Relaxed surfaces of SnTe (P63/mmc)

Miller indices refer to the conventional cell with roughly a = 4.4 Å, c = 22.4 Å. A slab's termination, or an adsorbate's site, needn't be the most stable one. Unless it was free, the lattice is the bulk crystal's, which may come from another functional.

A (1 1 -2 12) slab (48 Sn and 48 Te atoms), relaxed in r2SCAN+rVV10:
96
Lattice="7.6855 0 0 0 34.8651 0 0 0 24.3803" pbc="T T F"
Te 6.489 0.963 7.245
Te 1.427 6.724 7.232
Te 1.197 18.395 7.245
Te 6.259 24.156 7.232
Sn 7.681 3.761 7.444
Te 3.815 12.596 7.377
Sn 0.005 21.194 7.444
Te 3.871 30.029 7.377
Sn 2.576 9.501 7.476
Sn 2.583 15.332 7.481
Sn 5.11 26.934 7.476
Sn 5.103 32.764 7.481
Sn 4.069 2.117 8.531
Te 5.235 5.012 8.452
Sn 6.646 7.866 8.487
Te 5.052 16.637 8.498
Sn 3.617 19.549 8.531
Te 2.45 22.444 8.452
Sn 1.039 25.299 8.487
Te 2.633 34.07 8.498
Te 0.156 10.827 8.581
Sn 6.248 13.786 8.639
Te 7.53 28.259 8.581
Sn 1.437 31.219 8.639
Sn 7.605 0.418 9.899
Sn 2.497 6.229 9.922
Sn 0.081 17.85 9.899
Sn 5.189 23.662 9.922
Sn 2.636 12.098 10.046
Sn 5.049 29.531 10.046
Te 1.252 3.378 10.104
Te 3.877 9.206 10.116
Te 1.286 15.023 10.119
Te 6.434 20.811 10.104
Te 3.808 26.639 10.116
Te 6.399 32.455 10.119
Te 7.645 7.459 11.249
Te 0.04 24.891 11.249
Te 5.065 1.652 11.278
Sn 6.393 4.579 11.299
Sn 3.887 16.223 11.292
Te 2.62 19.085 11.278
Sn 1.293 22.012 11.299
Sn 3.799 33.656 11.292
Sn 6.516 10.48 11.363
Te 5.251 13.316 11.39
Sn 1.169 27.913 11.363
Te 2.434 30.749 11.39
Te 1.409 0.016 12.99
Sn 2.674 2.851 13.018
Te 6.277 17.448 12.99
Sn 5.012 20.284 13.018
Te 3.803 5.873 13.131
Sn 2.55 8.752 13.081
Te 1.222 11.679 13.102
Sn 7.642 14.541 13.089
Te 3.883 23.305 13.131
Sn 5.136 26.185 13.081
Te 6.463 29.112 13.102
Sn 0.044 31.973 13.089
Sn 6.479 1.233 14.335
Te 0.034 4.126 14.264
Te 5.094 9.953 14.276
Te 2.556 15.741 14.261
Sn 1.206 18.666 14.335
Te 7.651 21.558 14.264
Te 2.591 27.386 14.276
Te 5.129 33.174 14.261
Sn 6.34 7.102 14.459
Sn 3.762 12.914 14.482
Sn 1.346 24.535 14.459
Sn 3.923 30.346 14.482
Sn 5.28 16.978 15.741
Sn 2.406 34.41 15.741
Te 3.998 2.505 15.799
Sn 0.226 11.215 15.849
Te 3.687 19.937 15.799
Sn 7.459 28.647 15.849
Sn 2.803 5.465 15.893
Te 1.392 8.32 15.928
Te 6.476 14.127 15.882
Sn 4.882 22.898 15.893
Te 6.293 25.752 15.928
Te 1.21 31.559 15.882
Sn 6.419 3.83 16.904
Sn 3.838 9.57 16.936
Sn 1.26 15.432 16.899
Sn 1.267 21.263 16.904
Sn 3.847 27.003 16.936
Sn 6.426 32.865 16.899
Te 7.657 0.735 17.003
Te 0.028 18.168 17.003
Te 5.27 6.608 17.148
Te 2.646 12.369 17.136
Te 2.416 24.041 17.148
Te 5.04 29.801 17.136

A (11-26) slab (36 Sn and 36 Te atoms), relaxed in r2SCAN+rVV10:
72
Lattice="7.6855 0 0 0 26.1527 0 0 0 25.7868" pbc="T T F"
Sn 3.801 10.875 7.492
Sn 6.391 19.599 7.521
Sn 1.449 2.202 7.606
Te 2.662 8.25 8.131
Te 1.4 12.478 8.078
Te 1.157 21.172 8.075
Te 2.502 25.673 8.112
Te 3.869 3.793 8.196
Te 7.535 17.012 8.219
Sn 4.963 1.012 9.018
Sn 0.197 9.856 9.004
Sn 2.345 18.563 9.078
Sn 6.279 14.002 9.177
Sn 3.949 22.782 9.205
Sn 1.33 5.39 9.288
Te 6.462 24.362 9.883
Te 6.344 6.964 9.959
Te 3.828 15.659 10.026
Te 5.111 11.34 10.094
Te 5.097 20.124 10.132
Te 0.069 2.689 10.169
Sn 0.031 21.715 10.75
Sn 2.494 12.976 10.792
Sn 5.096 4.365 10.897
Sn 3.813 8.498 10.858
Sn 1.404 25.926 10.871
Sn 6.402 17.27 10.962
Te 3.97 1.377 11.798
Te 1.174 10.149 11.807
Te 7.592 14.522 11.753
Te 2.672 23.254 11.808
Te 2.535 5.881 11.91
Te 1.306 18.896 11.855
Sn 7.579 7.487 12.64
Sn 5.234 24.843 12.641
Sn 2.612 16.258 12.738
Sn 6.455 11.678 13.049
Sn 1.391 3.094 13.146
Sn 3.737 20.45 13.147
Te 5.149 9.04 13.932
Te 6.378 22.055 13.876
Te 0.127 0.407 13.989
Te 6.515 4.682 13.979
Te 3.749 13.414 14.033
Te 5.017 17.788 13.979
Sn 2.559 10.666 14.825
Sn 5.246 2.01 14.915
Sn 7.656 19.439 14.929
Sn 1.253 23.571 14.89
Sn 3.874 6.222 15.037
Sn 6.337 14.96 14.995
Te 3.912 25.247 15.617
Te 1.254 7.813 15.655
Te 1.269 16.596 15.693
Te 7.671 12.277 15.76
Te 2.501 20.972 15.828
Te 2.619 3.574 15.904
Sn 5.173 22.547 16.499
Sn 0.106 5.154 16.582
Sn 2.436 13.934 16.61
Sn 6.187 9.373 16.709
Sn 1.12 0.772 16.769
Sn 4.04 18.08 16.783
Te 3.692 10.924 17.568
Te 0.026 24.144 17.591
Te 6.345 2.263 17.675
Te 4.999 6.764 17.711
Te 5.243 15.459 17.709
Te 6.505 19.686 17.655
Sn 5.292 25.735 18.181
Sn 2.548 8.338 18.266
Sn 7.644 17.061 18.295

A (10-14) slab (24 Sn and 24 Te atoms), relaxed in r2SCAN+rVV10:
48
Lattice="4.4373 0 0 0 27.2586 0 0 0 25.9414" pbc="T T F"
Te 2.219 0.902 7.071
Sn 0 21.124 7.433
Te 0 9.172 8.183
Te 0 13.732 8.198
Sn 2.219 25.514 8.188
Te 0 4.631 8.312
Sn 2.219 11.244 8.336
Sn 2.219 15.739 8.343
Sn 2.219 6.665 8.398
Te 0 18.373 8.407
Sn 0 1.595 8.949
Te 2.219 22.035 9.187
Te 0 25.892 10.221
Sn 2.219 19.107 10.349
Sn 0 9.072 11.142
Sn 0 4.583 11.297
Te 2.219 11.46 11.281
Sn 0 13.578 11.266
Te 2.219 2.46 11.415
Te 2.219 6.957 11.353
Te 2.219 16.084 11.375
Sn 0 22.933 11.464
Sn 2.219 26.871 12.477
Te 0 19.953 12.594
Te 2.219 23.729 13.348
Sn 0 16.812 13.464
Te 0 13.964 14.527
Sn 2.219 20.75 14.478
Te 0 0.34 14.567
Te 0 9.467 14.588
Sn 2.219 11.841 14.645
Sn 2.219 2.846 14.676
Te 0 4.964 14.66
Sn 2.219 7.352 14.8
Sn 0 24.576 15.593
Te 2.219 17.791 15.72
Te 0 21.648 16.755
Sn 2.219 14.829 16.993
Sn 0 9.759 17.544
Te 2.219 25.31 17.534
Sn 0 0.685 17.598
Sn 0 5.18 17.605
Te 2.219 11.793 17.629
Te 2.219 2.692 17.743
Te 2.219 7.252 17.759
Sn 0 18.168 17.753
Sn 2.219 22.558 18.509
Te 0 15.522 18.87

A (10-13) slab (48 Sn and 48 Te atoms), relaxed in r2SCAN+rVV10:
96
Lattice="8.8745 0 0 2.2186 25.2916 0 0 0 27.9614" pbc="T T F"
Sn 8.875 0.239 7.554
Te 4.435 18.719 7.909
Te 8.877 18.717 7.909
Sn 2.22 16.662 8.125
Sn 2.201 3.944 8.201
Sn 6.675 3.949 8.201
Sn 6.655 16.693 8.187
Te 4.436 14.092 8.397
Te 8.876 14.093 8.396
Te 6.656 22.598 8.507
Te 2.218 22.755 8.473
Sn 2.217 12.137 8.808
Sn 6.657 12.13 8.805
Te 4.438 9.549 9.121
Te 8.874 9.541 9.126
Te 2.241 1.204 9.24
Te 6.635 1.206 9.239
Sn 2.223 7.591 9.551
Sn 6.651 7.59 9.55
Sn 6.656 19.946 9.805
Te 4.437 4.855 9.903
Te 8.876 4.92 9.926
Sn 2.217 19.774 9.88
Sn 4.513 23.419 10.362
Sn 8.798 23.422 10.361
Te 2.219 16.828 11.085
Te 6.656 16.741 11.154
Sn 8.875 2.069 11.282
Sn 4.451 14.657 11.366
Sn 8.863 14.665 11.364
Sn 4.437 2.103 11.488
Te 2.219 12.22 11.782
Te 6.655 12.261 11.774
Te 4.411 20.806 11.955
Te 8.9 20.808 11.955
Sn 4.434 10.08 12.056
Sn 8.878 10.055 12.069
Te 2.213 7.748 12.51
Te 6.661 7.738 12.509
Te 2.219 24.614 12.673
Te 6.656 24.589 12.679
Sn 8.872 5.564 13.018
Sn 4.44 5.523 13.058
Te 2.229 3.248 13.283
Te 6.646 3.248 13.286
Sn 4.465 18.055 13.427
Sn 8.846 18.059 13.425
Sn 2.22 21.804 13.93
Sn 6.655 21.773 14.031
Sn 2.191 0.23 14.535
Sn 6.684 0.227 14.537
Te 4.427 15.038 14.678
Te 8.885 15.037 14.676
Sn 6.659 12.721 14.943
Sn 2.216 12.763 14.903
Te 2.219 18.988 15.282
Te 6.656 18.963 15.288
Te 4.442 10.537 15.452
Te 8.869 10.547 15.452
Sn 2.222 8.205 15.905
Sn 6.652 8.23 15.892
Te 4.463 22.771 16.006
Te 8.849 22.769 16.006
Te 8.875 6.024 16.188
Te 4.437 6.065 16.18
Sn 2.219 16.182 16.474
Sn 2.205 3.628 16.595
Sn 6.668 3.62 16.598
Sn 6.655 16.216 16.68
Te 8.874 1.544 16.808
Te 4.437 1.457 16.876
Sn 4.361 20.157 17.599
Sn 8.951 20.155 17.6
Te 6.654 13.365 18.035
Te 2.219 13.43 18.058
Sn 6.657 23.803 18.082
Sn 2.218 23.631 18.157
Sn 4.433 10.694 18.41
Sn 8.879 10.695 18.411
Te 4.415 17.081 18.721
Te 8.896 17.079 18.723
Te 2.217 8.737 18.841
Te 6.657 8.744 18.836
Sn 4.439 6.148 19.153
Sn 8.873 6.155 19.156
Te 6.656 20.822 19.489
Te 2.219 20.979 19.454
Te 2.22 4.193 19.564
Te 6.655 4.193 19.565
Sn 4.436 1.623 19.836
Sn 8.876 1.592 19.775
Sn 4.455 14.341 19.761
Sn 8.856 14.337 19.76
Te 4.44 24.858 20.052
Te 8.872 24.859 20.052
Sn 6.656 18.047 20.408

A (0001) slab (12 Sn and 12 Te atoms), relaxed in r2SCAN+rVV10:
24
Lattice="4.4373 0 0 0 7.6855 0 0 0 36.7914" pbc="T T F"
Sn 0 7.621 7.426
Te 2.219 1.28 8.859
Te 0 5.082 8.892
Sn 2.219 6.292 10.571
Sn 0 2.593 10.979
Te 2.219 3.825 12.668
Te 0 0.031 12.785
Sn 2.219 6.515 14.565
Sn 0 2.481 14.76
Te 2.219 1.264 16.513
Te 0 5.146 16.547
Sn 2.219 3.936 18.304
Sn 0 7.592 18.488
Te 2.219 6.382 20.245
Te 0 2.578 20.278
Sn 2.219 1.362 22.032
Sn 0 5.013 22.227
Te 2.219 3.812 24.007
Te 0 0.017 24.123
Sn 2.219 1.25 25.812
Sn 0 5.236 26.221
Te 0 2.562 27.932
Te 2.219 6.447 27.899
Sn 2.219 3.907 29.366

A (21-30) slab (48 Sn and 48 Te atoms), relaxed in r2SCAN+rVV10:
96
Lattice="11.7399 0 0 0 22.5114 0 0 0 27.3519" pbc="T T F"
Te 11.698 16.884 7.162
Sn 2.302 15.011 7.759
Sn 2.302 18.756 7.759
Te 5.084 13.117 8.06
Te 5.084 20.65 8.06
Te 7.543 16.884 8.485
Sn 7.438 11.326 8.799
Sn 7.438 22.441 8.799
Sn 10.046 15.106 9.017
Sn 10.046 18.662 9.017
Te 10.124 1.923 9.154
Te 10.124 9.333 9.154
Te 0.822 13.137 9.442
Te 0.822 20.63 9.442
Sn 0.916 3.706 9.827
Sn 0.916 7.549 9.827
Sn 3.402 11.538 9.9
Te 3.306 16.884 9.872
Sn 3.402 22.229 9.9
Te 3.481 5.628 10.231
Sn 5.983 14.938 10.238
Sn 5.983 18.829 10.238
Te 5.911 1.803 10.463
Te 5.911 9.452 10.463
Sn 8.401 3.525 10.979
Sn 8.401 7.731 10.979
Te 8.389 13.083 11.02
Te 8.389 20.684 11.02
Te 10.819 16.884 11.297
Sn 10.865 0.178 11.359
Te 11.048 5.628 11.444
Sn 10.865 11.077 11.359
Sn 1.677 14.911 11.939
Sn 1.677 18.856 11.939
Te 1.703 1.906 12.022
Te 1.703 9.349 12.022
Te 4.145 13.049 12.339
Te 4.145 20.718 12.339
Sn 4.209 3.849 12.493
Sn 4.209 7.406 12.493
Sn 6.643 0.123 12.876
Sn 6.643 11.132 12.876
Te 6.64 16.884 12.925
Te 6.712 5.628 13.147
Te 9.218 1.945 13.38
Te 9.218 9.311 13.38
Sn 9.05 14.943 13.448
Sn 9.05 18.824 13.448
Sn 0.175 3.687 13.903
Sn 0.175 7.569 13.903
Te 0.006 13.201 13.972
Te 0.006 20.566 13.972
Te 2.512 16.884 14.205
Te 2.584 5.628 14.427
Sn 2.581 11.379 14.476
Sn 2.581 22.388 14.476
Sn 5.015 15.105 14.859
Sn 5.015 18.662 14.859
Te 5.079 1.794 15.013
Te 5.079 9.462 15.013
Te 7.521 13.162 15.33
Te 7.521 20.605 15.33
Sn 7.547 3.655 15.413
Sn 7.547 7.6 15.413
Te 9.916 16.884 15.908
Sn 10.099 11.434 15.993
Sn 10.099 22.333 15.993
Te 10.145 5.628 16.055
Te 0.835 1.827 16.332
Te 0.835 9.428 16.332
Sn 0.824 14.781 16.373
Sn 0.824 18.986 16.373
Te 3.313 13.059 16.889
Te 3.313 20.708 16.889
Sn 3.241 3.683 17.114
Sn 3.241 7.573 17.114
Te 5.743 16.884 17.121
Sn 5.822 0.282 17.452
Te 5.918 5.628 17.48
Sn 5.822 10.973 17.452
Sn 8.308 14.962 17.525
Sn 8.308 18.805 17.525
Te 8.402 1.881 17.91
Te 8.402 9.374 17.91
Te 10.84 13.179 18.198
Te 10.84 20.588 18.198
Sn 10.919 3.85 18.335
Sn 10.919 7.406 18.335
Sn 1.786 0.07 18.553
Sn 1.786 11.186 18.553
Te 1.681 5.628 18.867
Te 4.14 1.861 19.292
Te 4.14 9.394 19.292
Sn 6.922 3.755 19.593
Sn 6.922 7.501 19.593
Te 9.266 5.628 20.19

A (10-10) slab (18 Sn and 18 Te atoms), relaxed in r2SCAN+rVV10:
36
Lattice="4.4373 0 0 0 22.5114 0 0 0 29.6511" pbc="T T F"
Te 0 16.884 7.218
Sn 2.219 15.094 8.414
Sn 2.219 18.673 8.414
Te 0 13.099 9.795
Te 0 20.668 9.795
Te 2.219 16.884 10.838
Sn 2.219 11.379 11.057
Sn 2.219 22.388 11.057
Sn 0 14.93 12.194
Sn 0 18.837 12.194
Te 0 1.845 12.357
Te 0 9.411 12.357
Te 2.219 13.145 13.539
Te 2.219 20.622 13.539
Sn 2.219 3.635 13.596
Sn 2.219 7.621 13.596
Sn 0 0 14.826
Sn 0 11.256 14.826
Te 0 16.884 14.751
Te 0 5.628 14.9
Te 2.219 1.889 16.113
Te 2.219 9.367 16.113
Sn 2.219 14.89 16.055
Sn 2.219 18.877 16.055
Te 0 13.1 17.294
Te 0 20.667 17.294
Sn 0 3.675 17.457
Sn 0 7.581 17.457
Sn 2.219 0.123 18.594
Sn 2.219 11.132 18.594
Te 2.219 5.628 18.813
Te 0 1.844 19.856
Te 0 9.412 19.856
Sn 2.219 3.838 21.237
Sn 2.219 7.417 21.237
Te 0 5.628 22.433
